Relaxed structures: Pcca BiGaO3(001) on F-43m AlP(110)

3 cells of BiGaO3(001) on 4 of AlP(110), with [100] along [001]; the film is strained by +0.9% and +0.2% in the plane and −0.4% along its normal. The learned potential PET-MAD placed the film on the substrate, for up to three pairs of terminations. DFT then relaxed up to 6 Å on each side of the interface, with the rest of the substrate held and the rest of the film rigid, and the same atoms of each slab alone.

The interface (40 Al, 24 Bi, 24 Ga, 72 O and 40 P atoms), relaxed in r2SCAN+rVV10:
200
Lattice="0 5.4636 0 -15.4534 0 0 0 0 51.84" pbc="T T F"
P -11.595 1.223 6.74
P -7.732 1.223 6.74
P -3.868 1.223 6.74
P -0.005 1.223 6.74
Al -13.526 2.326 7.348
Al -9.663 2.326 7.348
Al -5.799 2.326 7.348
Al -1.936 2.326 7.348
Al -11.591 0.003 8.763
Al -7.728 0.003 8.763
Al -3.864 0.003 8.763
Al -0.001 0.003 8.763
P -13.524 4.099 8.857
P -9.66 4.099 8.857
P -5.797 4.099 8.857
P -1.934 4.099 8.857
P -11.59 1.342 10.756
P -7.727 1.342 10.756
P -3.863 1.342 10.756
P 0 1.342 10.756
Al -13.52 2.717 10.795
Al -9.657 2.717 10.795
Al -5.794 2.717 10.795
Al -1.93 2.717 10.795
Al -11.59 0 12.703
Al -7.727 0 12.703
Al -3.863 0 12.703
Al 0 0 12.703
P -13.522 4.098 12.703
P -9.658 4.098 12.703
P -5.795 4.098 12.703
P -1.932 4.098 12.703
P -11.59 1.366 14.634
P -7.727 1.366 14.634
P -3.863 1.366 14.634
P 0 1.366 14.634
Al -13.522 2.732 14.634
Al -9.658 2.732 14.634
Al -5.795 2.732 14.634
Al -1.932 2.732 14.634
Al -11.59 0 16.566
Al -7.727 0 16.566
Al -3.863 0 16.566
Al 0 0 16.566
P -13.522 4.098 16.566
P -9.658 4.098 16.566
P -5.795 4.098 16.566
P -1.932 4.098 16.566
P -11.59 1.366 18.497
P -7.727 1.366 18.497
P -3.863 1.366 18.497
P 0 1.366 18.497
Al -13.522 2.732 18.497
Al -9.658 2.732 18.497
Al -5.795 2.732 18.497
Al -1.932 2.732 18.497
P -5.818 4.104 20.433
P -1.933 4.097 20.412
Al -15.436 5.423 20.385
Al -3.893 5.448 20.407
Al -11.561 5.46 20.432
Al -7.741 0.036 20.456
P -13.505 4.072 20.453
P -9.65 4.082 20.471
P -15.447 1.319 22.341
P -3.905 1.388 22.301
Al -1.955 2.658 22.28
P -11.554 1.339 22.377
P -7.718 1.446 22.373
Al -13.484 2.656 22.371
Al -5.793 2.838 22.442
Al -9.659 2.803 22.504
Al -15.378 5.008 23.837
Al -7.736 0.017 24.235
Al -3.757 0.071 24.215
P -1.957 3.99 24.211
Al -11.739 5.333 24.226
P -13.551 3.791 24.429
P -5.736 4.182 24.395
P -9.694 4.123 24.484
O -12.355 0.818 25.607
O -3.207 1.047 25.624
O -7.785 1.012 25.72
Bi -1.403 2.44 26.446
Bi -11.215 2.369 26.813
Bi -6.234 2.377 26.777
Ga -13.431 0 26.874
Ga -8.447 0.031 27.134
O -15.237 0.084 27.099
Ga -3.418 0.077 27.188
O -5.181 0.171 27.502
O -2.341 4.088 27.534
O -10.185 0.35 27.553
O -7.523 4.003 27.706
O -12.554 4.052 27.693
O -12.729 1.325 28.172
O -2.504 1.377 28.204
O -7.59 1.286 28.355
O -15.407 2.941 28.675
O -5.113 3.004 28.845
O -10.278 3.022 28.895
Bi -0.7 4.914 28.921
Bi -11.284 4.942 29.21
Bi -6.114 4.895 29.245
Ga -13.854 2.229 29.346
Ga -8.726 2.213 29.48
Ga -3.559 2.237 29.477
O -14.398 0.67 30.329
O -4.147 0.709 30.424
O -9.323 0.736 30.491
O -13.058 3.438 30.517
O -2.693 3.461 30.545
O -7.874 3.444 30.567
Ga -13.769 4.851 31.548
Ga -8.618 4.851 31.548
Ga -3.467 4.851 31.548
Bi -11.193 2.121 31.824
Bi -6.042 2.121 31.824
Bi -0.891 2.121 31.824
O -12.379 0.234 32.429
O -7.228 0.234 32.429
O -2.077 0.234 32.429
O -15.159 4.008 32.431
O -10.008 4.008 32.431
O -4.857 4.008 32.431
O -15.158 1.276 33.447
O -10.007 1.276 33.447
O -4.856 1.276 33.447
O -12.375 2.965 33.451
O -7.224 2.965 33.451
O -2.073 2.965 33.451
Bi -11.191 4.851 34.054
Bi -6.04 4.851 34.054
Bi -0.889 4.851 34.054
Ga -13.771 2.124 34.331
Ga -8.619 2.124 34.331
Ga -3.468 2.124 34.331
O -13.064 0.762 35.404
O -7.913 0.762 35.404
O -2.762 0.762 35.404
O -14.482 3.492 35.394
O -9.331 3.492 35.394
O -4.18 3.492 35.394
Ga -13.773 4.855 36.466
Ga -8.622 4.855 36.466
Ga -3.471 4.855 36.466
Bi -11.2 2.118 36.748
Bi -6.049 2.118 36.748
Bi -0.898 2.118 36.748
O -12.386 4.006 37.349
O -7.235 4.006 37.349
O -2.084 4.006 37.349
O -15.163 0.233 37.35
O -10.012 0.233 37.35
O -4.861 0.233 37.35
O -12.386 1.274 38.368
O -7.235 1.274 38.368
O -2.083 1.274 38.368
O -15.167 2.963 38.373
O -10.015 2.963 38.373
O -4.864 2.963 38.373
Bi -11.2 4.852 38.971
Bi -6.049 4.852 38.971
Bi -0.898 4.852 38.971
Ga -13.774 2.119 39.252
Ga -8.623 2.119 39.252
Ga -3.472 2.119 39.252
O -14.514 0.741 40.287
O -9.363 0.741 40.287
O -4.212 0.741 40.287
O -13.082 3.456 40.351
O -7.931 3.456 40.351
O -2.779 3.456 40.351
Ga -13.657 4.949 41.35
Ga -8.506 4.949 41.35
Ga -3.355 4.949 41.35
Bi -11.128 2.095 41.702
Bi -5.977 2.095 41.702
Bi -0.826 2.095 41.702
O -12.092 0.189 42.006
O -6.941 0.189 42.006
O -1.79 0.189 42.006
O -14.832 4.051 42.491
O -9.681 4.051 42.491
O -4.53 4.051 42.491
O -14.856 1.316 43.203
O -9.705 1.316 43.203
O -4.554 1.316 43.203
O -12.133 2.965 43.457
O -6.982 2.965 43.457
O -1.831 2.965 43.457
Ga -13.928 2.818 43.775
Ga -8.776 2.818 43.775
Ga -3.625 2.818 43.775
Bi -10.934 4.925 44.105
Bi -5.782 4.925 44.105
Bi -0.631 4.925 44.105
O -14.623 3.803 45.117
O -9.471 3.803 45.117
O -4.32 3.803 45.117

The strained slab of Pcca BiGaO3(001) alone (24 Bi, 24 Ga and 72 O atoms), relaxed in r2SCAN+rVV10:
120
Lattice="0 5.4636 0 -15.4534 0 0 0 0 33.6" pbc="T T F"
O -12.946 1.093 7.099
O -7.795 1.093 7.099
O -2.644 1.093 7.099
Bi -11.466 2.199 8.101
Bi -6.315 2.199 8.101
Bi -1.164 2.198 8.101
Ga -13.625 0.099 8.439
Ga -8.474 0.099 8.439
Ga -3.322 0.099 8.439
O -15.422 0.246 8.751
O -10.271 0.246 8.751
O -5.12 0.246 8.751
O -12.698 4.054 8.996
O -7.547 4.054 8.996
O -2.396 4.054 8.996
O -12.718 1.323 9.721
O -7.567 1.323 9.721
O -2.416 1.323 9.721
O -10.306 2.931 10.186
O -5.155 2.931 10.186
O -0.004 2.931 10.186
Bi -11.274 4.829 10.501
Bi -6.122 4.829 10.501
Bi -0.971 4.829 10.501
Ga -13.899 2.223 10.853
Ga -8.748 2.223 10.853
Ga -3.597 2.223 10.853
O -14.476 0.731 11.845
O -9.324 0.731 11.845
O -4.173 0.731 11.845
O -13.047 3.487 11.905
O -7.896 3.487 11.905
O -2.745 3.487 11.905
Ga -13.785 4.86 12.948
Ga -8.634 4.86 12.948
Ga -3.483 4.86 12.948
Bi -11.209 2.13 13.224
Bi -6.058 2.13 13.224
Bi -0.907 2.13 13.224
O -12.396 0.243 13.829
O -7.244 0.243 13.829
O -2.093 0.243 13.829
O -15.175 4.016 13.832
O -10.024 4.016 13.832
O -4.873 4.016 13.832
O -15.174 1.285 14.847
O -10.023 1.285 14.847
O -4.872 1.285 14.847
O -12.392 2.974 14.852
O -7.241 2.974 14.852
O -2.09 2.974 14.852
Bi -11.207 4.86 15.455
Bi -6.056 4.86 15.455
Bi -0.905 4.86 15.455
Ga -13.787 2.133 15.731
Ga -8.636 2.133 15.731
Ga -3.485 2.133 15.731
O -13.08 0.77 16.805
O -7.929 0.77 16.805
O -2.778 0.77 16.805
O -14.498 3.5 16.795
O -9.347 3.5 16.795
O -4.196 3.5 16.795
Ga -13.789 4.864 17.867
Ga -8.638 4.864 17.867
Ga -3.487 4.864 17.867
Bi -11.216 2.127 18.148
Bi -6.065 2.127 18.148
Bi -0.914 2.127 18.148
O -12.402 4.015 18.749
O -7.251 4.015 18.749
O -2.1 4.015 18.749
O -15.179 0.242 18.751
O -10.028 0.242 18.751
O -4.877 0.242 18.751
O -12.402 1.283 19.768
O -7.251 1.283 19.768
O -2.1 1.283 19.768
O -15.183 2.972 19.773
O -10.032 2.972 19.773
O -4.881 2.972 19.773
Bi -11.216 4.861 20.372
Bi -6.065 4.861 20.372
Bi -0.914 4.861 20.372
Ga -13.791 2.128 20.652
Ga -8.639 2.128 20.652
Ga -3.488 2.128 20.652
O -14.531 0.75 21.688
O -9.379 0.75 21.688
O -4.228 0.75 21.688
O -13.098 3.465 21.751
O -7.947 3.465 21.751
O -2.796 3.465 21.751
Ga -13.673 4.958 22.75
Ga -8.522 4.958 22.75
Ga -3.371 4.958 22.75
Bi -11.144 2.104 23.103
Bi -5.993 2.104 23.103
Bi -0.842 2.104 23.103
O -12.109 0.198 23.406
O -6.958 0.198 23.406
O -1.807 0.198 23.406
O -14.849 4.06 23.892
O -9.698 4.06 23.892
O -4.546 4.06 23.892
O -14.872 1.324 24.604
O -9.721 1.324 24.604
O -4.57 1.324 24.604
O -12.15 2.973 24.858
O -6.999 2.973 24.858
O -1.847 2.973 24.858
Ga -13.944 2.827 25.175
Ga -8.793 2.827 25.175
Ga -3.642 2.827 25.175
Bi -10.95 4.934 25.505
Bi -5.799 4.934 25.505
Bi -0.648 4.934 25.505
O -14.639 3.812 26.517
O -9.488 3.812 26.517
O -4.337 3.812 26.517
